Relaxed structures from a DFT study of an ordered monolayer of the phosphonic acid C6H7O3P (R-PO(OH)2 → RPO3H* + ½ H2, R = phenyl) on bare TiN(100)

They can include metastable forms, forms that only their symmetry keeps from distorting, and reference structures, such as a clean host or a free molecule. Many lattices were held, and may come from another functional. Learned potentials proposed many of the starting structures, and made any amorphous part.

A slab (12 C, 12 H, 20 N, 6 O, 2 P and 20 Ti atoms), relaxed in rev-vdW-DF2 with the first 20 atoms held:
72
Lattice="0 10.77 0 -4.1423 -0.8285 0 0 0 36" pbc="T T F"
Ti -2.071 -0.414 1
N 0 0 1
N -2.485 1.657 1
Ti -0.414 2.071 1
Ti -2.9 3.728 1
N -0.828 4.142 1
N -3.314 5.799 1
Ti -1.243 6.213 1
Ti -3.728 7.87 1
N -1.657 8.285 1
N -2.071 -0.414 3.112
Ti 0 0 3.112
Ti -2.485 1.657 3.112
N -0.414 2.071 3.112
N -2.9 3.728 3.112
Ti -0.828 4.142 3.112
Ti -3.314 5.799 3.112
N -1.243 6.214 3.112
N -3.728 7.87 3.112
Ti -1.657 8.285 3.112
N -2.487 1.656 5.232
Ti -0.417 2.077 5.223
Ti -2.899 3.753 5.219
Ti -3.729 7.86 5.243
Ti -2.074 10.329 5.219
N -0.005 10.765 5.241
N -0.825 4.149 5.258
N -3.315 5.804 5.268
Ti -1.245 6.219 5.254
N -1.659 8.277 5.277
Ti -2.488 1.656 7.222
N -2.103 -0.397 7.294
Ti -0.019 0.008 7.326
N -0.417 2.069 7.334
N -2.867 3.712 7.289
N -3.73 7.865 7.327
Ti -0.814 4.121 7.382
Ti -3.31 5.794 7.385
N -1.251 6.22 7.354
Ti -1.671 8.297 7.421
O -0.539 4.188 9.388
O -0.202 10.685 9.392
O -3.343 5.535 9.476
O -1.658 8.617 9.458
H -3.334 -0.229 10.065
P -1.263 9.894 10.202
P -0.081 5.354 10.27
H -2.135 5.988 10.3
O -2.438 0.128 10.47
H -2.014 2.66 10.525
O -1.304 6.106 10.892
H -3.167 7.491 11.076
C -2.284 3.001 11.523
C -3.331 3.914 11.699
C -0.626 9.532 11.839
C -3.658 7.863 11.972
H -0.725 1.863 12.475
C -1.569 2.54 12.625
H -2.132 -0.088 12.882
C -3.678 4.333 12.991
C -1.249 10.05 12.984
H -0.365 5.854 13.128
C -3.174 7.534 13.235
H -2.302 6.884 13.32
C -1.916 2.956 13.912
C -2.974 3.849 14.094
C -0.749 9.733 14.248
C -3.791 8.054 14.375
H -1.349 2.59 14.772
H -3.256 4.174 15.099
H -1.24 10.139 15.137
H -3.403 7.803 15.366

A slab (12 C, 12 H, 20 N, 6 O, 2 P and 20 Ti atoms), relaxed in rev-vdW-DF2 with the first 20 atoms held:
72
Lattice="0 10.77 0 -4.1423 -0.8285 0 0 0 36" pbc="T T F"
Ti -2.071 -0.414 1
N 0 0 1
N -2.485 1.657 1
Ti -0.414 2.071 1
Ti -2.9 3.728 1
N -0.828 4.142 1
N -3.314 5.799 1
Ti -1.243 6.213 1
Ti -3.728 7.87 1
N -1.657 8.285 1
N -2.071 -0.414 3.112
Ti 0 0 3.112
Ti -2.485 1.657 3.112
N -0.414 2.071 3.112
N -2.9 3.728 3.112
Ti -0.828 4.142 3.112
Ti -3.314 5.799 3.112
N -1.243 6.214 3.112
N -3.728 7.87 3.112
Ti -1.657 8.285 3.112
Ti -0.413 2.059 5.242
Ti -2.897 3.711 5.242
N -3.314 5.8 5.22
Ti -1.246 6.225 5.196
Ti -3.731 7.886 5.236
N -4.139 -0.827 5.265
Ti -2.066 -0.409 5.254
N -2.485 1.654 5.275
N -0.829 4.139 5.254
N -1.658 8.293 5.27
N -1.247 6.204 7.222
N -0.431 2.092 7.324
Ti -0.836 4.161 7.295
Ti -3.321 5.8 7.274
N -3.727 7.869 7.329
N -2.046 10.342 7.348
Ti -2.492 1.683 7.414
N -2.903 3.732 7.355
Ti -1.654 8.256 7.402
Ti -4.126 9.935 7.374
O -3.456 5.74 9.399
O -1.57 7.713 9.422
O -3.964 -0.639 9.45
O -2.65 1.551 9.468
H -2.191 5.023 9.719
O -1.166 5.031 9.708
P -0.725 6.58 9.982
H -0.938 10.424 10.199
P -3.03 0.3 10.267
O -1.795 10.251 10.754
H -0.998 3.051 11.015
C -3.815 0.718 11.832
C -0.746 6.708 11.77
H -2.29 8.208 11.786
C -0.671 2.525 11.914
H -3.393 4.345 12.032
C -1.645 7.579 12.401
C -4.061 5.049 12.535
H -2.572 10.116 12.936
C -3.39 0.062 12.997
C -1.229 2.835 13.154
H -1.981 3.617 13.226
C -1.698 7.624 13.795
C -4.114 5.104 13.927
C -3.97 0.362 14.229
C -0.82 2.167 14.309
H -2.415 8.284 14.289
H -3.474 4.453 14.527
C -0.861 6.807 14.556
H -3.626 -0.153 15.13
H -1.275 2.415 15.272
H -0.909 6.842 15.648

A slab (12 C, 12 H, 20 N, 6 O, 2 P and 20 Ti atoms), relaxed in rev-vdW-DF2 with the first 20 atoms held:
72
Lattice="5.7992 3.3138 0 -3.3138 5.7992 0 0 0 36" pbc="T T F"
N 0 0 1
Ti -0.414 2.071 1
N 1.657 2.485 1
Ti 3.728 2.9 1
N -0.828 4.142 1
Ti 1.243 4.556 1
N 3.314 4.971 1
Ti -1.243 6.213 1
N 0.828 6.628 1
Ti 2.9 7.042 1
Ti 0 0 3.112
N -0.414 2.071 3.112
Ti 1.657 2.485 3.112
N 3.728 2.9 3.112
Ti -0.828 4.142 3.112
N 1.243 4.557 3.112
Ti 3.314 4.971 3.112
N -1.243 6.213 3.112
Ti 0.828 6.628 3.112
N 2.9 7.042 3.112
Ti -0.427 2.063 5.233
N 1.658 2.49 5.249
Ti 3.744 2.903 5.249
N -0.826 4.134 5.239
Ti 1.253 4.571 5.234
Ti -1.251 6.201 5.205
Ti 2.892 7.043 5.24
N 5.798 3.313 5.279
N 3.313 4.971 5.262
N 0.824 6.632 5.272
N -1.236 6.21 7.196
N -0.401 2.072 7.345
Ti 1.653 2.521 7.272
Ti -0.829 4.096 7.316
N 1.234 4.562 7.319
N 2.881 7.043 7.34
N 3.735 2.897 7.376
Ti 3.321 4.975 7.396
Ti -3.278 5.81 7.437
Ti 0.787 6.621 7.371
O -0.794 4.182 9.436
O 3.266 4.986 9.425
O -2.628 5.964 9.385
O -0.015 6.536 9.519
H 0.604 3.669 9.75
O 1.511 3.167 9.87
P -1.224 5.602 9.911
H 0.279 7.688 10.238
P 2.8 3.946 10.422
O 3.79 2.804 10.758
H 2.138 6.69 11.026
H 0.543 1.524 11.589
C -1.41 5.649 11.701
C 2.504 4.782 11.973
C 2.182 6.146 11.971
H -0.18 3.915 12.114
C 1.077 0.841 12.255
C -0.781 4.722 12.541
H 2.893 3.028 13.181
C 2.631 4.088 13.187
C 1.95 6.804 13.176
H 1.702 7.866 13.161
C 0.926 0.932 13.639
C -0.94 4.814 13.923
H 0.275 1.702 14.062
C 2.426 4.762 14.39
C 2.075 6.115 14.383
C -1.728 5.826 14.474
H -0.451 4.085 14.573
H 2.536 4.225 15.336
H 1.907 6.641 15.327
H -1.849 5.895 15.559

A slab (6 C, 6 H, 12 N, 3 O, 1 P and 12 Ti atoms), relaxed in rev-vdW-DF2 with the first 12 atoms held:
40
Lattice="-3.3138 5.7992 0 -4.1423 -0.8285 0 0 0 36" pbc="T T F"
Ti -2.071 -0.414 1
N 0 0 1
Ti -4.557 1.243 1
N -2.485 1.657 1
N -4.971 3.314 1
Ti -2.9 3.728 1
N -2.071 -0.414 3.112
Ti 0 0 3.112
N -4.557 1.243 3.112
Ti -2.485 1.657 3.112
Ti -4.971 3.314 3.112
N -2.9 3.728 3.112
Ti -2.073 -0.411 5.244
Ti -4.559 1.262 5.231
Ti -2.899 3.704 5.236
N -3.315 5.798 5.247
N -2.484 1.652 5.266
N -4.975 3.319 5.255
Ti -0.001 0.003 7.243
N -4.544 1.229 7.315
N -2.917 3.74 7.331
N -2.073 -0.413 7.369
Ti -2.486 1.648 7.401
Ti -4.978 3.315 7.359
O -2.361 1.828 9.438
O -5.077 3.147 9.445
P -1.896 3.045 10.236
H -3.96 3.693 10.217
O -3.087 3.957 10.712
H -0.952 0.435 11.016
C -5.213 1.648 11.721
C -0.708 1.128 11.825
H -5.172 3.594 12.68
C -4.901 2.538 12.761
C -4.179 -0.157 12.96
H -7.217 4.588 13.026
C -4.223 2.079 13.889
C -3.86 0.732 13.988
H -3.964 2.778 14.688
H -3.316 0.379 14.868

A slab (6 C, 6 H, 12 N, 3 O, 1 P and 12 Ti atoms), relaxed in rev-vdW-DF2 with the first 12 atoms held:
40
Lattice="-3.3138 5.7992 0 -4.1423 -0.8285 0 0 0 36" pbc="T T F"
Ti -2.071 -0.414 1
N 0 0 1
Ti -4.557 1.243 1
N -2.485 1.657 1
N -4.971 3.314 1
Ti -2.9 3.728 1
N -2.071 -0.414 3.112
Ti 0 0 3.112
N -4.557 1.243 3.112
Ti -2.485 1.657 3.112
Ti -4.971 3.314 3.112
N -2.9 3.728 3.112
Ti -2.079 -0.392 5.237
Ti -4.552 1.224 5.23
N -4.972 3.315 5.246
Ti -2.9 3.721 5.243
N -2.485 1.661 5.264
N -3.315 5.793 5.258
Ti -4.972 3.311 7.24
N -4.547 1.26 7.316
N -5.397 5.366 7.333
Ti -2.487 1.663 7.401
N -2.901 3.726 7.368
Ti -3.319 5.795 7.366
O -2.29 1.555 9.426
O -0.175 0.103 9.459
P -1.41 0.616 10.254
H -6.384 5.019 10.269
H -4.53 2.463 10.61
O -5.494 5.149 10.78
C -4.518 1.969 11.583
C -4.985 0.653 11.716
H -3.641 3.662 12.578
C -4.029 2.649 12.697
C -0.845 0.862 12.973
H -1.25 -0.146 13.08
C -4.016 2.025 13.947
C -4.502 0.723 14.085
H -3.616 2.557 14.814
H -4.506 0.24 15.066

A slab (12 C, 12 H, 28 N, 6 O, 2 P and 28 Ti atoms), relaxed in rev-vdW-DF2 with the first 28 atoms held:
88
Lattice="-5.7992 7.4561 0 -5.7992 -3.3138 0 0 0 36" pbc="T T F"
Ti -6.214 -1.243 1
N -4.142 -0.829 1
Ti -2.071 -0.414 1
N 0 0 1
N -6.628 0.828 1
Ti -4.557 1.243 1
N -2.485 1.657 1
N -9.113 2.485 1
Ti -7.042 2.9 1
N -4.971 3.314 1
Ti -2.9 3.728 1
Ti -9.527 4.556 1
N -7.456 4.971 1
Ti -5.385 5.385 1
N -6.214 -1.243 3.112
Ti -4.142 -0.829 3.112
N -2.071 -0.414 3.112
Ti 0 0 3.112
Ti -6.628 0.828 3.112
N -4.557 1.243 3.112
Ti -2.485 1.657 3.112
Ti -9.113 2.485 3.112
N -7.042 2.9 3.112
Ti -4.971 3.314 3.112
N -2.9 3.728 3.112
N -9.527 4.557 3.112
Ti -7.456 4.971 3.112
N -5.385 5.385 3.112
Ti -6.21 -1.226 5.244
Ti -2.09 -0.395 5.222
N -0.006 0.005 5.248
Ti -8.677 0.408 5.233
Ti -4.557 1.226 5.235
Ti -7.067 2.877 5.22
N -4.971 3.31 5.241
Ti -9.531 4.562 5.224
N -7.451 4.973 5.239
Ti -5.361 5.392 5.223
N -4.144 -0.831 5.261
N -6.622 0.829 5.266
N -2.485 1.661 5.265
N -9.115 2.483 5.259
Ti -4.975 3.322 7.225
Ti -11.592 4.139 7.247
Ti -7.456 4.974 7.222
N -2.051 -0.42 7.317
N -4.563 1.257 7.327
N -7.035 2.932 7.312
N -2.91 3.71 7.328
N -6.21 -1.249 7.373
Ti -4.143 -0.836 7.381
Ti -6.617 0.834 7.391
Ti -2.486 1.655 7.368
Ti -9.124 2.489 7.388
N -9.523 4.551 7.351
N -5.399 5.383 7.368
O -3.929 -0.772 9.442
O -6.69 1.118 9.431
O -9.014 2.307 9.418
O -2.625 1.478 9.548
P -2.958 0.122 10.191
P -7.895 1.634 10.217
O -1.515 -0.579 10.392
H -2.656 2.874 10.521
H -5.265 2.623 11.037
H -7.337 6.074 10.959
O -8.48 0.415 11.064
H -5.543 -0.479 11.311
C -7.379 2.876 11.413
C -6.024 3.187 11.583
C -3.629 0.363 11.841
H -9.416 3.435 11.9
C -4.949 -0.028 12.109
C -8.356 3.635 12.08
C -5.643 4.227 12.435
H -1.827 1.266 12.634
H -4.582 4.454 12.55
C -2.857 0.965 12.846
C -7.975 4.672 12.934
C -6.616 4.965 13.114
C -5.494 0.199 13.374
H -8.737 5.266 13.445
H -6.535 -0.072 13.57
H -6.32 5.784 13.775
C -3.406 1.182 14.109
C -4.725 0.801 14.372
H -2.806 1.655 14.891
H -5.158 0.985 15.358

A slab (12 C, 12 H, 28 N, 6 O, 2 P and 28 Ti atoms), relaxed in rev-vdW-DF2 with the first 28 atoms held:
88
Lattice="-5.7992 7.4561 0 -5.7992 -3.3138 0 0 0 36" pbc="T T F"
Ti -6.214 -1.243 1
N -4.142 -0.829 1
Ti -2.071 -0.414 1
N 0 0 1
N -6.628 0.828 1
Ti -4.557 1.243 1
N -2.485 1.657 1
N -9.113 2.485 1
Ti -7.042 2.9 1
N -4.971 3.314 1
Ti -2.9 3.728 1
Ti -9.527 4.556 1
N -7.456 4.971 1
Ti -5.385 5.385 1
N -6.214 -1.243 3.112
Ti -4.142 -0.829 3.112
N -2.071 -0.414 3.112
Ti 0 0 3.112
Ti -6.628 0.828 3.112
N -4.557 1.243 3.112
Ti -2.485 1.657 3.112
Ti -9.113 2.485 3.112
N -7.042 2.9 3.112
Ti -4.971 3.314 3.112
N -2.9 3.728 3.112
N -9.527 4.557 3.112
Ti -7.456 4.971 3.112
N -5.385 5.385 3.112
Ti -6.201 -1.238 5.235
N -4.136 -0.82 5.221
Ti -2.054 -0.426 5.24
Ti -4.574 1.252 5.219
N -2.482 1.655 5.247
N -9.113 2.484 5.241
Ti -7.021 2.9 5.25
Ti -2.904 3.728 5.234
Ti -9.538 4.56 5.202
Ti -5.404 5.378 5.241
N -6.633 0.827 5.263
N -4.97 3.318 5.267
N -7.461 4.965 5.276
N -5.801 7.453 5.273
Ti -2.472 1.66 7.237
Ti -9.12 2.462 7.23
N -9.536 4.56 7.213
N -6.212 -1.244 7.348
Ti -4.135 -0.801 7.256
N -4.53 1.241 7.299
N -2.06 -0.403 7.379
N -8.695 0.411 7.373
Ti -6.623 0.821 7.373
N -7.072 2.894 7.364
Ti -4.978 3.314 7.406
Ti -11.58 4.14 7.405
Ti -7.494 4.973 7.358
N -5.393 5.38 7.37
O -5.078 3.122 9.442
O -4.201 -0.854 9.501
O -6.253 0.809 9.51
O -11.001 4.247 9.462
O -8.37 4.731 9.579
H -5.079 -0.352 9.671
P -9.817 5.054 9.991
P -5.91 2.131 10.256
H -7.648 3.554 10.296
O -7.239 2.766 10.807
H -3.136 2.569 10.987
C -4.977 1.71 11.731
H -0.359 0.212 11.807
C -3.618 2.043 11.816
C -9.892 4.984 11.783
H -7.816 5.533 12.048
C -5.277 -2.883 12.414
C -8.742 5.236 12.546
H -6.675 0.828 12.742
C -5.609 1.062 12.804
C -2.898 1.725 12.97
H -1.84 1.985 13.036
C -11.105 4.416 13.8
C -8.776 5.065 13.929
C -4.884 0.746 13.951
C -3.529 1.078 14.034
H -0.428 -0.054 14.289
H -7.872 5.238 14.518
C -9.954 4.654 14.556
H -5.376 0.237 14.783
H -2.963 0.83 14.935
H -9.974 4.51 15.639

A slab (12 C, 12 H, 28 N, 6 O, 2 P and 28 Ti atoms), relaxed in rev-vdW-DF2 with the first 28 atoms held:
88
Lattice="-5.7992 7.4561 0 -5.7992 -3.3138 0 0 0 36" pbc="T T F"
Ti -6.214 -1.243 1
N -4.142 -0.829 1
Ti -2.071 -0.414 1
N 0 0 1
N -6.628 0.828 1
Ti -4.557 1.243 1
N -2.485 1.657 1
N -9.113 2.485 1
Ti -7.042 2.9 1
N -4.971 3.314 1
Ti -2.9 3.728 1
Ti -9.527 4.556 1
N -7.456 4.971 1
Ti -5.385 5.385 1
N -6.214 -1.243 3.112
Ti -4.142 -0.829 3.112
N -2.071 -0.414 3.112
Ti 0 0 3.112
Ti -6.628 0.828 3.112
N -4.557 1.243 3.112
Ti -2.485 1.657 3.112
Ti -9.113 2.485 3.112
N -7.042 2.9 3.112
Ti -4.971 3.314 3.112
N -2.9 3.728 3.112
N -9.527 4.557 3.112
Ti -7.456 4.971 3.112
N -5.385 5.385 3.112
Ti -6.214 -1.261 5.232
Ti -2.068 -0.4 5.242
N -6.629 0.824 5.238
Ti -4.535 1.238 5.23
N -9.108 2.487 5.239
Ti -7.017 2.908 5.226
Ti -2.926 3.704 5.22
Ti -9.546 4.574 5.222
Ti -5.388 5.388 5.228
N -4.142 -0.825 5.262
N -2.48 1.656 5.262
N -4.973 3.312 5.262
N -7.462 4.975 5.251
N -5.801 7.452 5.263
Ti -6.632 0.835 7.218
Ti -9.113 2.487 7.222
N -6.223 -1.23 7.322
N -8.69 0.443 7.316
N -4.569 1.225 7.324
N -9.509 4.551 7.314
Ti -7.451 4.967 7.252
Ti -4.144 -0.829 7.365
N -2.068 -0.423 7.37
Ti -2.476 1.659 7.386
N -7.055 2.895 7.375
Ti -4.978 3.315 7.396
N -5.379 5.378 7.355
Ti -5.8 7.45 7.386
O -2.56 1.895 9.421
O -4.848 3.127 9.441
O -11.37 4.208 9.449
O -4.314 -0.971 9.527
P -4.607 -2.332 10.183
H -7.221 0.785 10.249
P -3.745 2.415 10.232
O -8.939 4.475 10.345
H -4.364 0.364 10.529
H -8.896 3.624 10.838
C -7.832 1.063 11.112
O -4.358 1.218 11.079
H -1.416 0.53 11.304
C -3.171 3.625 11.432
H -6.593 2.748 11.61
C -5.249 -2.075 11.84
C -7.468 2.162 11.895
C -0.797 0.947 12.102
H -3.39 -1.298 12.639
C -3.922 3.96 12.568
C -4.439 -1.526 12.846
H -4.801 3.368 12.834
C -8.235 2.505 13.013
C -1.333 1.222 13.361
C -9.354 1.738 13.356
H -2.391 1.022 13.551
H -7.964 3.375 13.617
C -4.98 -1.262 14.104
H -4.151 5.317 14.232
C -6.327 -1.539 14.359
H -4.352 -0.829 14.886
H -6.751 -1.316 15.341
